Relaxed point defects in Ge3Si13 (P1)

Each is one defect in a periodic cell, named by the atoms that it adds and removes. Nearby atoms may have rearranged, and its site needn't be the most stable one. Unless it was free, the lattice is the bulk crystal's, which may come from another functional.

Cu in place of one Si atom (CuGe12Si51, charge -1), relaxed in r2SCAN:
64
Lattice="3.3583 -1.1066 -9.6276 5.5954 -10.1928 0.0001 -7.8324 -10.1933 0.0003" pbc="T T T"
Ge 2.254 -11.314 -9.615
Ge -2.226 -15.461 -9.21
Ge 4.463 -15.284 -9.18
Ge -1.124 -13.21 -9.077
Ge 5.622 -13.124 -9.072
Si 1.129 -17.111 -8.519
Si 2.217 -6.914 -8.518
Si 3.353 -4.857 -8.469
Si 2.203 -15.021 -8.439
Si -1.12 -8.769 -7.969
Si 5.603 -8.755 -7.935
Si -0.001 -6.695 -7.788
Si -1.083 -16.897 -7.716
Si -4.469 -10.564 -7.343
Si 2.249 -10.542 -7.33
Si -3.34 -8.496 -7.197
Si 3.369 -8.466 -7.174
Si -1.116 -12.429 -6.754
Si 5.597 -12.394 -6.788
Si 0.01 -10.324 -6.609
Si 6.722 -10.334 -6.598
Ge 2.243 -14.237 -6.175
Ge 3.358 -4.066 -6.189
Si -3.338 -12.143 -6.021
Si 3.384 -12.121 -6.015
Si 0.003 -5.907 -5.563
Si -1.109 -16.103 -5.498
Si 1.067 -3.797 -5.465
Si -0.019 -14.003 -5.394
Si -3.352 -7.745 -4.958
Si 3.367 -7.711 -4.924
Si -3.34 -15.836 -4.778
Si -2.224 -5.685 -4.832
Si -1.106 -19.781 -4.353
Si 0.005 -9.548 -4.349
Si 0.018 -17.696 -4.189
Si 1.136 -7.431 -4.154
Si -3.347 -11.413 -3.771
Si 3.384 -11.389 -3.769
Si -2.242 -9.33 -3.618
Si 4.49 -9.312 -3.605
Si 0.03 -13.22 -3.167
Si 1.129 -3.148 -3.233
Si -5.604 -11.233 -3.054
Si 1.15 -11.142 -3.04
Ge -2.242 -4.882 -2.578
Ge -3.434 -14.977 -2.515
Si 4.526 -12.981 -2.468
Si -2.17 -12.96 -2.444
Si 0.029 -16.977 -1.95
Si 1.092 -6.656 -1.873
Cu 2.173 -4.637 -1.879
Si 1.088 -14.87 -1.848
Si -2.292 -8.65 -1.362
Si 4.445 -8.584 -1.361
Ge -2.234 -16.681 -1.2
Ge -1.16 -6.567 -1.168
Si -5.592 -10.464 -0.814
Si 1.149 -10.394 -0.806
Si -4.492 -8.382 -0.603
Si 2.228 -8.29 -0.597
Si -2.208 -12.329 -0.176
Si -1.076 -2.154 -0.2
Ge -0.007 -0.015 -0.008

Cu in place of one Si atom (CuGe12Si51, charge +1), relaxed in r2SCAN:
64
Lattice="3.3583 -1.1066 -9.6276 5.5954 -10.1928 0.0001 -7.8324 -10.1933 0.0003" pbc="T T T"
Ge -2.35 -15.355 -9.21
Ge 4.443 -15.279 -9.186
Ge -1.141 -13.166 -9.103
Ge 5.588 -13.125 -9.025
Si 1.1 -17.084 -8.569
Si 2.184 -15.008 -8.455
Si 2.187 -6.909 -8.513
Si 3.272 -4.828 -8.44
Si 5.571 -8.753 -7.953
Si -1.145 -8.748 -7.979
Si -1.118 -16.897 -7.817
Si -0.027 -6.683 -7.789
Si -4.489 -10.539 -7.357
Si 2.233 -10.554 -7.337
Si 2.226 -18.669 -7.23
Si 3.344 -8.479 -7.193
Si -1.135 -12.417 -6.759
Si 5.593 -12.388 -6.732
Si -0.004 -10.314 -6.63
Si 6.715 -10.329 -6.599
Ge 2.237 -14.237 -6.19
Ge 3.35 -4.043 -6.179
Si -3.351 -12.122 -6.038
Si 3.37 -12.128 -6.008
Si -1.103 -16.098 -5.589
Si -0.01 -5.909 -5.554
Si -0.025 -14 -5.424
Si 1.095 -3.828 -5.393
Si -3.349 -7.739 -4.984
Si -3.316 -15.875 -4.875
Si 3.363 -7.735 -4.945
Si -2.238 -5.676 -4.841
Si -1.122 -19.765 -4.37
Si 0.021 -9.561 -4.336
Si 0.015 -17.693 -4.237
Si 1.145 -7.436 -4.17
Si -3.331 -11.38 -3.793
Si 3.402 -11.412 -3.762
Si -2.23 -9.304 -3.632
Si 4.486 -9.33 -3.61
Si 0.02 -13.229 -3.191
Si 1.184 -3.084 -3.165
Si -5.563 -11.182 -3.039
Si 1.162 -11.166 -3.027
Ge -3.411 -14.968 -2.676
Ge -2.252 -4.888 -2.585
Si -2.181 -12.942 -2.473
Si -1.054 -2.819 -2.412
Si -0.001 -16.929 -2.004
Si 1.081 -14.847 -1.859
Si 1.084 -6.705 -1.87
Cu 2.265 -4.716 -1.855
Si -2.309 -8.631 -1.373
Si 4.428 -8.585 -1.381
Ge -2.282 -16.675 -1.235
Ge -1.164 -6.549 -1.164
Si -5.606 -10.407 -0.812
Si 1.114 -10.412 -0.789
Si -4.516 -8.328 -0.631
Si 2.227 -8.334 -0.59
Si -2.234 -12.335 -0.198
Si -1.124 -2.118 -0.173
Ge -1.145 -10.203 -0.004
Ge 5.576 -10.193 -0.007

Cu in place of one Si atom (CuGe12Si51, charge +3), relaxed in r2SCAN:
64
Lattice="3.3583 -1.1066 -9.6276 5.5954 -10.1928 0.0001 -7.8324 -10.1933 0.0003" pbc="T T T"
Ge 2.24 -11.283 -9.618
Ge 3.354 -1.109 -9.613
Ge -2.232 -15.285 -9.187
Ge 4.448 -15.261 -9.183
Ge -1.102 -13.095 -9.055
Ge 5.595 -13.113 -9.027
Si 1.112 -17.075 -8.507
Si 2.223 -6.911 -8.531
Si 3.302 -4.829 -8.487
Si 2.197 -14.999 -8.432
Si -1.14 -8.734 -7.972
Si 5.576 -8.742 -7.953
Si -1.12 -16.886 -7.773
Si -0.006 -6.673 -7.809
Si -4.492 -10.535 -7.343
Si 2.232 -10.548 -7.329
Si -3.359 -8.483 -7.198
Si 3.357 -8.486 -7.204
Si -1.141 -12.392 -6.721
Si 5.58 -12.37 -6.742
Si -0.002 -10.305 -6.627
Si 6.714 -10.322 -6.593
Ge 2.223 -14.232 -6.171
Ge 3.357 -4.039 -6.196
Si -3.358 -12.119 -6.025
Si 3.359 -12.13 -6.005
Si -0.027 -5.912 -5.575
Si -1.135 -16.081 -5.53
Si -0.043 -13.996 -5.395
Si 1.079 -3.834 -5.436
Si 3.348 -7.765 -4.959
Si -3.369 -7.741 -4.963
Si -2.251 -5.685 -4.839
Si 4.432 -5.687 -4.835
Si -1.149 -19.764 -4.365
Si -0.022 -9.584 -4.343
Si -0.012 -17.701 -4.206
Si 1.126 -7.487 -4.236
Si -3.376 -11.391 -3.778
Si 3.354 -11.4 -3.772
Si -2.254 -9.321 -3.618
Si 4.467 -9.338 -3.604
Si -0.035 -13.247 -3.161
Si 1.11 -3.04 -3.218
Si -5.591 -11.174 -3.024
Si 1.121 -11.171 -3.02
Ge -3.407 -15.063 -2.564
Ge -2.271 -4.884 -2.593
Si 4.488 -12.995 -2.424
Si -2.262 -12.943 -2.418
Si -0.009 -16.924 -1.984
Si 1.126 -6.787 -1.97
Si 1.07 -14.848 -1.843
Cu 2.118 -4.66 -1.849
Si -2.296 -8.621 -1.374
Si 4.439 -8.616 -1.37
Ge -1.113 -6.518 -1.19
Ge -2.272 -16.73 -1.143
Si -5.603 -10.394 -0.799
Si 1.115 -10.388 -0.798
Si -4.497 -8.324 -0.611
Si 2.26 -8.329 -0.585
Si -2.222 -12.303 -0.161
Si -1.11 -2.107 -0.184

Cu in place of one Si atom (CuGe12Si51, charge -2, atomic moments summing to 0.5 μB), relaxed in r2SCAN:
64
Lattice="3.3583 -1.1066 -9.6276 5.5954 -10.1928 0.0001 -7.8324 -10.1933 0.0003" pbc="T T T"
Ge -2.297 -15.39 -9.264
Ge 4.46 -15.283 -9.179
Ge -1.144 -13.192 -9.07
Ge 5.605 -13.123 -9.053
Si 1.112 -17.104 -8.563
Si 2.192 -15.018 -8.453
Si 2.23 -6.899 -8.534
Si 3.332 -4.821 -8.432
Si 5.601 -8.752 -7.971
Si -1.121 -8.746 -7.976
Si -1.111 -16.872 -7.803
Si 0.011 -6.682 -7.783
Si -4.476 -10.549 -7.348
Si 2.238 -10.547 -7.347
Si -3.352 -8.476 -7.218
Si 3.367 -8.476 -7.201
Si -1.126 -12.404 -6.765
Si 5.597 -12.394 -6.759
Si -0.003 -10.319 -6.616
Si 6.712 -10.318 -6.607
Ge 2.235 -14.235 -6.184
Ge 3.329 -4.047 -6.161
Si -3.35 -12.128 -6.016
Si 3.374 -12.117 -6.016
Si -1.111 -16.097 -5.578
Si 0.018 -5.888 -5.547
Si -0.035 -13.996 -5.414
Si 1.065 -3.765 -5.379
Si -3.355 -7.736 -4.974
Si 3.366 -7.72 -4.958
Si -3.321 -15.853 -4.822
Si -2.219 -5.677 -4.838
Si -1.112 -19.739 -4.37
Si -0.006 -9.541 -4.363
Si 0.011 -17.664 -4.228
Si 1.14 -7.452 -4.163
Si -3.362 -11.403 -3.766
Si 3.348 -11.378 -3.77
Si -2.249 -9.324 -3.624
Si 4.479 -9.309 -3.619
Si -0.004 -13.23 -3.176
Si -5.622 -11.169 -3.061
Si 1.125 -3.062 -3.144
Si 1.115 -11.148 -3.048
Ge -3.481 -15.056 -2.564
Ge -2.218 -4.867 -2.582
Si -2.226 -13.007 -2.454
Si 4.508 -12.938 -2.462
Si 0.04 -16.966 -1.975
Si 1.099 -14.862 -1.857
Si 1.193 -6.679 -1.902
Cu 2.152 -4.632 -1.91
Si -2.269 -8.617 -1.371
Si 4.454 -8.596 -1.37
Ge -2.221 -16.693 -1.239
Ge -1.084 -6.548 -1.191
Si -5.58 -10.43 -0.812
Si 1.139 -10.416 -0.804
Si -4.473 -8.356 -0.617
Si 2.229 -8.337 -0.619
Si -2.235 -12.336 -0.193
Si -1.099 -2.141 -0.184
Ge -1.119 -10.217 -0.007
Ge -0.001 -0.013 -0.01

Cu in place of one Si atom (CuGe12Si51, atomic moments summing to 0.5 μB), relaxed in r2SCAN:
64
Lattice="3.3583 -1.1066 -9.6276 5.5954 -10.1928 0.0001 -7.8324 -10.1933 0.0003" pbc="T T T"
Ge -2.323 -15.415 -9.212
Ge 4.458 -15.295 -9.178
Ge -1.136 -13.201 -9.103
Ge 5.604 -13.139 -9.037
Si 1.117 -17.107 -8.554
Si 2.203 -6.921 -8.506
Si 2.198 -15.026 -8.447
Si 3.294 -4.843 -8.445
Si -1.13 -8.763 -7.97
Si 5.591 -8.774 -7.939
Si -1.104 -16.911 -7.795
Si -0.01 -6.696 -7.776
Si -4.474 -10.559 -7.345
Si 2.244 -10.562 -7.335
Si -3.354 -8.492 -7.215
Si 3.359 -8.487 -7.184
Si -1.122 -12.435 -6.756
Si 5.604 -12.403 -6.746
Si 0.007 -10.326 -6.62
Si 6.724 -10.341 -6.593
Ge 2.247 -14.245 -6.182
Ge 3.358 -4.058 -6.174
Si -3.338 -12.138 -6.027
Si 3.383 -12.134 -6.01
Si -1.097 -16.109 -5.568
Si 0.007 -5.908 -5.544
Si -0.016 -14.013 -5.412
Si 1.091 -3.812 -5.406
Si -3.344 -7.749 -4.972
Si 3.374 -7.734 -4.936
Si -3.313 -15.87 -4.844
Si -2.224 -5.687 -4.834
Si -1.109 -19.765 -4.363
Si 0.022 -9.556 -4.332
Si 0.021 -17.692 -4.224
Si 1.159 -7.429 -4.151
Si -3.33 -11.402 -3.779
Si 3.391 -11.408 -3.764
Si -2.227 -9.321 -3.624
Si 4.491 -9.33 -3.608
Si 0.022 -13.24 -3.178
Si 1.166 -3.074 -3.178
Si -5.574 -11.181 -3.051
Si 1.156 -11.167 -3.031
Ge -3.428 -15.008 -2.612
Ge -2.234 -4.892 -2.579
Si -2.186 -12.975 -2.46
Si -1.062 -2.801 -2.437
Si 0.02 -16.96 -1.981
Si 1.094 -14.868 -1.851
Cu 2.206 -4.68 -1.89
Si 1.128 -6.709 -1.834
Si -2.287 -8.642 -1.366
Si 4.448 -8.602 -1.369
Ge -2.253 -16.691 -1.227
Ge -1.138 -6.558 -1.161
Si -5.592 -10.434 -0.81
Si 1.133 -10.43 -0.789
Si -4.491 -8.357 -0.616
Si 2.24 -8.352 -0.583
Si -2.223 -12.349 -0.188
Si -1.104 -2.139 -0.182
Ge -1.125 -10.219 0.001
Ge -0.006 -0.016 -0.001

Cu in place of one Si atom (CuGe12Si51, charge +2, atomic moments summing to 0.5 μB), relaxed in r2SCAN:
64
Lattice="3.3583 -1.1066 -9.6276 5.5954 -10.1928 0.0001 -7.8324 -10.1933 0.0003" pbc="T T T"
Ge 2.251 -11.301 -9.608
Ge -2.237 -15.276 -9.168
Ge 4.449 -15.282 -9.161
Ge -1.108 -13.119 -9.022
Ge 5.599 -13.131 -9.047
Si 1.109 -17.094 -8.536
Si 2.189 -15.009 -8.45
Si 2.228 -6.903 -8.517
Si 3.329 -4.838 -8.445
Si -1.108 -8.752 -7.953
Si 5.598 -8.747 -7.973
Si -1.109 -16.881 -7.791
Si 0.006 -6.683 -7.789
Si -4.486 -10.569 -7.323
Si 2.229 -10.547 -7.322
Si -3.339 -8.482 -7.226
Si 3.38 -8.505 -7.2
Si -1.112 -12.401 -6.733
Si 5.606 -12.4 -6.734
Si -0.002 -10.332 -6.591
Si 6.711 -10.325 -6.613
Ge 2.209 -14.246 -6.179
Ge 3.347 -4.05 -6.154
Si 3.379 -12.162 -6.009
Si -3.335 -12.138 -6.008
Si -1.112 -16.109 -5.56
Si 0.012 -5.919 -5.549
Si -0.047 -14.01 -5.392
Si 1.072 -3.814 -5.389
Si 3.349 -7.782 -4.963
Si -3.359 -7.76 -4.938
Si -2.216 -5.671 -4.852
Si 4.49 -5.723 -4.834
Si -1.115 -19.778 -4.362
Si 0.011 -9.578 -4.356
Si 0.001 -17.696 -4.216
Si 1.131 -7.514 -4.207
Si 3.342 -11.46 -3.757
Si -3.345 -11.398 -3.765
Si 4.491 -9.392 -3.6
Si -2.219 -9.331 -3.607
Si -0.03 -13.248 -3.162
Si 1.143 -3.029 -3.152
Si -5.568 -11.152 -3.029
Si 1.12 -11.191 -3.011
Ge -3.365 -15.072 -2.594
Ge -2.286 -4.832 -2.574
Si -2.236 -12.971 -2.426
Cu -1.047 -2.788 -2.425
Si 0.024 -16.971 -1.972
Si 1.156 -6.751 -1.98
Si 1.058 -14.853 -1.833
Si 2.206 -4.665 -1.834
Si -2.267 -8.588 -1.368
Si 4.438 -8.614 -1.376
Ge -2.229 -16.728 -1.196
Ge -1.082 -6.497 -1.181
Si -5.56 -10.409 -0.789
Si 1.137 -10.401 -0.792
Si -4.466 -8.329 -0.6
Si 2.238 -8.336 -0.607
Si -2.23 -12.304 -0.171
Si -1.111 -2.154 -0.181
Ge 0.013 -0.016 -0.029

Co in place of one Ge atom (CoGe11Si52, charge -1, atomic moments summing to 1.4 μB), loosely relaxed in r2SCAN:
64
Lattice="3.3583 -1.1066 -9.6276 5.5954 -10.1928 0.0001 -7.8324 -10.1933 0.0003" pbc="T T T"
Co 1.148 -21.422 -9.609
Ge -2.254 -15.262 -9.174
Ge 4.472 -15.262 -9.184
Ge -1.129 -13.091 -9.052
Ge 5.637 -13.094 -9.042
Si 2.242 -6.846 -8.555
Si 1.12 -17.118 -8.542
Si 2.198 -15.021 -8.455
Si 3.317 -4.724 -8.464
Si 5.605 -8.756 -7.981
Si -1.124 -8.747 -7.985
Si -1.109 -16.877 -7.805
Si 0.011 -6.677 -7.808
Si -4.491 -10.651 -7.443
Si 2.23 -10.53 -7.355
Si -3.364 -8.534 -7.232
Si 3.371 -8.456 -7.235
Si -1.128 -12.391 -6.747
Si 5.59 -12.38 -6.742
Si -0.008 -10.316 -6.61
Si 6.737 -10.324 -6.612
Ge 2.218 -14.241 -6.186
Ge 3.351 -4.035 -6.169
Si -3.35 -12.114 -6
Si 3.359 -12.121 -6.031
Si -1.12 -16.108 -5.567
Si 0.003 -5.903 -5.571
Si -0.049 -14.001 -5.408
Si 1.077 -3.798 -5.401
Si -3.364 -7.766 -4.973
Si 3.358 -7.749 -4.984
Si -2.229 -5.679 -4.848
Si 4.479 -5.69 -4.844
Si -1.125 -19.774 -4.365
Si -0.003 -9.569 -4.365
Si 0 -17.697 -4.216
Si 1.125 -7.492 -4.225
Si -3.362 -11.407 -3.753
Si 3.352 -11.398 -3.789
Si -2.24 -9.331 -3.61
Si 4.465 -9.327 -3.626
Si -0.017 -13.247 -3.168
Si 1.111 -3.036 -3.165
Si -5.592 -11.151 -3
Si 1.118 -11.166 -3.028
Ge -3.364 -15.117 -2.577
Ge -2.242 -4.855 -2.575
Si -2.237 -12.992 -2.419
Si 4.499 -12.907 -2.394
Si 0.027 -16.97 -1.968
Si 1.153 -6.761 -1.98
Si 1.075 -14.861 -1.848
Si 2.198 -4.662 -1.845
Si -2.275 -8.608 -1.369
Si 4.471 -8.789 -1.332
Ge -2.24 -16.82 -1.178
Ge -1.108 -6.523 -1.196
Si -5.73 -10.397 -0.754
Si 1.125 -10.398 -0.793
Si -4.486 -8.371 -0.618
Si 2.261 -8.343 -0.628
Si -2.236 -12.325 -0.167
Si -1.025 -1.873 -0.153
Ge -1.125 -10.206 -0.006

Co in place of one Ge atom (CoGe11Si52, charge +1), loosely relaxed in r2SCAN:
64
Lattice="3.3583 -1.1066 -9.6276 5.5954 -10.1928 0.0001 -7.8324 -10.1933 0.0003" pbc="T T T"
Ge -2.219 -15.275 -9.223
Ge 4.46 -15.27 -9.184
Ge -1.122 -13.103 -9.03
Ge 5.596 -13.111 -9.037
Si 2.235 -6.893 -8.551
Si 1.089 -17.065 -8.535
Si 3.339 -4.821 -8.458
Si 2.2 -15.003 -8.438
Si -1.12 -8.739 -7.979
Si 5.593 -8.74 -7.97
Si -1.138 -16.859 -7.783
Si 0.008 -6.675 -7.808
Si 2.226 -10.552 -7.328
Si -4.488 -10.539 -7.345
Si -3.354 -8.483 -7.229
Si 3.369 -8.465 -7.22
Si -1.123 -12.388 -6.738
Si 5.593 -12.388 -6.746
Si -0.01 -10.315 -6.612
Si 6.706 -10.317 -6.609
Ge 2.223 -14.242 -6.168
Ge 3.358 -4.041 -6.162
Si -3.346 -12.126 -6.019
Si 3.368 -12.13 -6.009
Si -0.002 -5.913 -5.574
Si -1.137 -16.087 -5.526
Si -0.046 -13.999 -5.401
Si 1.076 -3.812 -5.418
Si -3.368 -7.758 -4.98
Si 3.346 -7.749 -4.941
Si -2.232 -5.696 -4.843
Si -3.373 -15.842 -4.707
Si -1.131 -19.763 -4.369
Si -0.009 -9.583 -4.363
Si -0.006 -17.693 -4.217
Si 1.111 -7.505 -4.225
Si -3.384 -11.431 -3.773
Si 3.359 -11.418 -3.757
Si -2.246 -9.353 -3.621
Si 4.467 -9.336 -3.618
Si -0.049 -13.265 -3.162
Si 1.148 -3.062 -3.184
Si -5.604 -11.162 -3.034
Si 1.109 -11.175 -3.027
Co -3.334 -15.088 -2.607
Ge -2.248 -4.88 -2.596
Si -2.312 -13.092 -2.434
Si -1.083 -2.796 -2.415
Si 0.003 -16.927 -1.992
Si 1.185 -6.751 -1.996
Si 1.086 -14.852 -1.851
Si 2.381 -4.679 -1.926
Si -2.269 -8.594 -1.388
Si 4.431 -8.581 -1.39
Ge -2.298 -16.63 -1.245
Ge -1.082 -6.51 -1.209
Si -5.575 -10.393 -0.805
Si 1.131 -10.403 -0.802
Si -4.484 -8.321 -0.618
Si 2.236 -8.329 -0.613
Si -2.251 -12.342 -0.173
Si -1.1 -2.098 -0.167
Ge -2.224 -20.364 0.001
Ge -1.127 -10.196 -0.021

Co in place of one Ge atom (CoGe11Si52, charge -3, atomic moments summing to 1.4 μB), loosely relaxed in r2SCAN:
64
Lattice="3.3583 -1.1066 -9.6276 5.5954 -10.1928 0.0001 -7.8324 -10.1933 0.0003" pbc="T T T"
Co -4.324 -11.26 -9.539
Ge -2.275 -15.266 -9.18
Ge 4.469 -15.249 -9.182
Ge -1.133 -13.09 -9.101
Ge 5.701 -13.113 -9.053
Si 1.116 -17.113 -8.546
Si 2.195 -15.024 -8.459
Si 2.227 -6.885 -8.542
Si 3.271 -4.759 -8.5
Si -1.162 -8.768 -7.996
Si 5.581 -8.757 -7.974
Si -1.118 -16.877 -7.811
Si -0.014 -6.702 -7.819
Si -4.577 -10.587 -7.465
Si 2.226 -10.545 -7.344
Si -3.399 -8.531 -7.205
Si 3.357 -8.47 -7.21
Si -1.156 -12.395 -6.786
Si 5.587 -12.374 -6.753
Si -0.022 -10.326 -6.621
Si 6.707 -10.298 -6.571
Ge 2.215 -14.235 -6.189
Ge 3.35 -4.041 -6.206
Si -3.387 -12.086 -6.067
Si 3.363 -12.121 -6.008
Si -1.126 -16.108 -5.569
Si -0.006 -5.913 -5.58
Si -0.063 -13.991 -5.422
Si 1.074 -3.805 -5.415
Si 3.369 -7.76 -4.951
Si -3.362 -7.744 -4.973
Si -2.237 -5.674 -4.838
Si 4.468 -5.679 -4.848
Si -0.004 -9.571 -4.37
Si -1.16 -19.762 -4.336
Si -0.006 -17.693 -4.203
Si 1.127 -7.49 -4.217
Si -3.347 -11.407 -3.817
Si 3.378 -11.39 -3.759
Si -2.245 -9.327 -3.621
Si 4.46 -9.303 -3.514
Si -0.013 -13.241 -3.173
Si 1.1 -3.036 -3.179
Si -5.563 -11.163 -3.052
Si 1.131 -11.161 -3.022
Ge -3.355 -15.088 -2.583
Ge -2.236 -4.844 -2.579
Si -2.234 -12.965 -2.443
Si 4.498 -12.92 -2.351
Si 0.01 -16.959 -1.958
Si 1.164 -6.767 -1.964
Si 2.2 -4.655 -1.86
Si 1.076 -14.864 -1.847
Si -2.271 -8.608 -1.373
Ge -2.277 -16.817 -1.19
Si 4.56 -8.834 -1.184
Ge -1.105 -6.527 -1.199
Si -5.718 -10.415 -0.843
Si 1.16 -10.398 -0.775
Si -4.495 -8.396 -0.642
Si 2.31 -8.342 -0.623
Si -2.225 -12.328 -0.177
Si -0.942 -1.837 -0.143
Ge -1.108 -10.207 -0.008

Co in place of one Ge atom (CoGe11Si52, charge -2, atomic moments summing to 2 μB), loosely relaxed in r2SCAN:
64
Lattice="3.3583 -1.1066 -9.6276 5.5954 -10.1928 0.0001 -7.8324 -10.1933 0.0003" pbc="T T T"
Co 8.939 -11.297 -9.606
Ge -2.258 -15.265 -9.175
Ge 4.46 -15.263 -9.181
Ge -1.144 -13.079 -9.063
Ge 5.662 -13.123 -9.052
Si 1.12 -17.105 -8.541
Si 2.191 -15.016 -8.453
Si 2.24 -6.894 -8.54
Si 3.298 -4.792 -8.475
Si 5.603 -8.761 -7.979
Si -1.131 -8.748 -7.982
Si -1.11 -16.877 -7.806
Si 0.007 -6.686 -7.809
Si -4.479 -10.588 -7.48
Si 2.237 -10.546 -7.344
Si -3.366 -8.512 -7.213
Si 3.373 -8.48 -7.216
Si 5.606 -12.378 -6.756
Si -1.136 -12.391 -6.749
Si -0.007 -10.319 -6.611
Si 6.753 -10.316 -6.612
Ge 2.226 -14.235 -6.182
Ge 3.354 -4.036 -6.196
Si -3.37 -12.093 -6.035
Si 3.377 -12.122 -6.018
Si -1.118 -16.105 -5.566
Si 0.004 -5.903 -5.574
Si -0.047 -13.995 -5.408
Si 1.085 -3.798 -5.408
Si 3.366 -7.752 -4.967
Si -3.36 -7.749 -4.974
Si -2.231 -5.684 -4.847
Si 4.477 -5.678 -4.849
Si -1.133 -19.772 -4.363
Si -0.004 -9.569 -4.364
Si 0 -17.696 -4.211
Si 1.127 -7.49 -4.222
Si -3.374 -11.396 -3.777
Si 3.37 -11.394 -3.77
Si -2.247 -9.327 -3.615
Si 4.473 -9.312 -3.58
Si -0.017 -13.238 -3.166
Si 1.103 -3.034 -3.171
Si 1.128 -11.162 -3.025
Si -5.599 -11.144 -2.992
Ge -3.363 -15.08 -2.587
Ge -2.248 -4.867 -2.589
Si -2.242 -12.963 -2.431
Si 4.485 -12.95 -2.395
Si 0.019 -16.96 -1.966
Si 1.154 -6.761 -1.974
Si 2.197 -4.655 -1.852
Si 1.073 -14.862 -1.849
Si -2.28 -8.611 -1.369
Si 4.524 -8.737 -1.283
Ge -2.255 -16.771 -1.194
Ge -1.11 -6.53 -1.198
Si 1.152 -10.4 -0.784
Si -5.769 -10.38 -0.745
Si -4.496 -8.377 -0.618
Si 2.287 -8.336 -0.631
Si -2.242 -12.318 -0.168
Si -1.006 -1.978 -0.165
Ge -1.112 -10.205 -0.005

Co in place of one Ge atom (CoGe11Si52, atomic moments summing to 0.7 μB), loosely relaxed in r2SCAN:
64
Lattice="3.3583 -1.1066 -9.6276 5.5954 -10.1928 0.0001 -7.8324 -10.1933 0.0003" pbc="T T T"
Co -4.408 -11.296 -9.592
Ge -2.259 -15.266 -9.175
Ge 4.461 -15.266 -9.186
Ge -1.155 -13.09 -9.064
Ge 5.623 -13.101 -9.026
Si 1.111 -17.091 -8.541
Si 2.186 -14.999 -8.466
Si 2.228 -6.867 -8.536
Si 3.317 -4.763 -8.449
Si -1.132 -8.754 -7.99
Si 5.58 -8.743 -7.969
Si -1.117 -16.874 -7.8
Si -0.006 -6.68 -7.806
Si -4.564 -10.604 -7.468
Si 2.222 -10.537 -7.348
Si -3.374 -8.519 -7.254
Si 3.358 -8.468 -7.199
Si -1.136 -12.389 -6.764
Si 5.574 -12.388 -6.73
Si -0.016 -10.318 -6.613
Si 6.687 -10.316 -6.602
Ge 2.212 -14.236 -6.185
Ge 3.336 -4.049 -6.167
Si -3.372 -12.126 -6.065
Si 3.349 -12.119 -6.015
Si -1.124 -16.104 -5.568
Si 0 -5.915 -5.564
Si -0.057 -13.998 -5.416
Si 1.066 -3.808 -5.4
Si -3.37 -7.772 -4.976
Si 3.363 -7.762 -4.938
Si -2.234 -5.684 -4.856
Si 4.478 -5.7 -4.838
Si -1.122 -19.771 -4.359
Si -0.003 -9.576 -4.368
Si -0.002 -17.694 -4.222
Si 1.123 -7.504 -4.213
Si -3.358 -11.408 -3.804
Si 3.354 -11.405 -3.765
Si 4.49 -9.351 -3.568
Si -2.239 -9.337 -3.624
Si -0.012 -13.246 -3.176
Si 1.114 -3.053 -3.164
Si -5.58 -11.172 -3.044
Si 1.116 -11.167 -3.023
Ge -3.37 -15.115 -2.582
Ge -2.231 -4.875 -2.563
Si -2.238 -12.996 -2.446
Si 4.507 -12.924 -2.39
Si 0.036 -16.959 -1.977
Si 1.171 -6.782 -1.967
Si 1.083 -14.856 -1.852
Si 2.199 -4.676 -1.838
Si -2.275 -8.621 -1.378
Si 4.537 -8.772 -1.251
Ge -2.218 -16.792 -1.171
Ge -1.095 -6.546 -1.181
Si -5.713 -10.382 -0.826
Si 1.127 -10.408 -0.786
Si -4.482 -8.357 -0.628
Si 2.282 -8.367 -0.596
Si -2.251 -12.306 -0.195
Si -1.042 -1.922 -0.128
Ge -1.124 -10.201 -0.003
